Relaxed structures: MgPSe3 on phosphorene

In the stack, the two sheets are strained by up to about 3% to share a cell.

The stack (Mg10P58Se30), relaxed in r2SCAN+rVV10:
98
Lattice="11.1701 0 0 5.491 15.9903 0 0 0 23.0873" pbc="T T F"
P 0.328 0.244 7.004
P 5.917 0.244 6.998
P 6.174 2.424 7.004
P 11.76 2.424 7.004
P 4.036 2.909 7.003
P 9.622 2.91 7
P 4.293 5.089 6.997
P 9.883 5.091 7.001
P 2.157 5.573 7.002
P 7.745 5.575 6.994
P 8.007 7.755 6.993
P 13.587 7.752 6.99
P 5.869 8.242 6.984
P 11.45 8.238 6.997
P 6.131 10.421 6.994
P 11.71 10.418 6.991
P 3.994 10.907 6.986
P 9.574 10.904 6.997
P 9.834 13.084 6.994
P 15.423 13.086 6.995
P 7.696 13.57 7.002
P 13.286 13.571 6.992
P 7.958 15.75 6.998
P 13.546 15.751 7.001
P 3.123 0.239 9.089
P 8.704 0.245 9.096
P 3.385 2.424 9.097
P 8.968 2.429 9.092
P 1.244 2.907 9.098
P 6.828 2.912 9.096
P 7.089 5.096 9.085
P 12.676 5.091 9.098
P 4.952 5.581 9.084
P 10.533 5.576 9.095
P 5.215 7.762 9.071
P 10.8 7.758 9.092
P 3.077 8.241 9.075
P 8.655 8.239 9.087
P 8.922 10.419 9.09
P 14.508 10.419 9.072
P 6.778 10.902 9.09
P 12.371 10.901 9.078
P 7.044 13.084 9.096
P 12.629 13.08 9.079
P 4.9 13.565 9.091
P 10.491 13.561 9.083
P 10.752 15.743 9.088
P 16.336 15.749 9.098
Se 5.871 1.208 12.648
Se 2.208 1.241 12.658
Se 9.587 1.258 12.659
Se 7.782 4.435 12.654
Se 11.441 4.401 12.654
Se 3.978 4.456 12.652
Se 5.836 7.595 12.659
Se 13.341 7.632 12.66
Se 9.547 7.655 12.665
Se 7.738 10.831 12.662
Se 11.398 10.799 12.65
Se 3.945 10.859 12.659
Se 5.801 13.998 12.66
Se 13.309 14.037 12.657
Se 9.507 14.059 12.651
P 4.033 0.174 13.26
P 9.602 3.367 13.259
P 3.993 6.562 13.261
P 9.563 9.765 13.263
P 15.127 12.966 13.26
Mg 0.299 0.158 14.335
Mg 5.863 3.355 14.333
Mg 11.433 6.553 14.336
Mg 5.827 9.751 14.335
Mg 11.393 12.95 14.334
Mg 7.75 0.167 14.412
Mg 2.147 3.365 14.412
Mg 7.712 6.559 14.415
Mg 13.279 9.76 14.412
Mg 7.675 12.959 14.413
P 4.033 0.171 15.475
P 9.601 3.366 15.475
P 3.995 6.564 15.476
P 9.562 9.762 15.477
P 15.129 12.963 15.475
Se 4.048 2.276 16.085
Se 7.762 2.336 16.081
Se 11.421 2.297 16.082
Se 2.158 5.534 16.083
Se 5.816 5.494 16.081
Se 9.614 5.473 16.082
Se 4.01 8.671 16.083
Se 7.723 8.732 16.083
Se 11.382 8.694 16.082
Se 5.778 11.891 16.081
Se 9.576 11.87 16.082
Se 13.291 11.931 16.081
Se 7.687 15.128 16.081
Se 11.344 15.089 16.08
Se 15.143 15.069 16.085
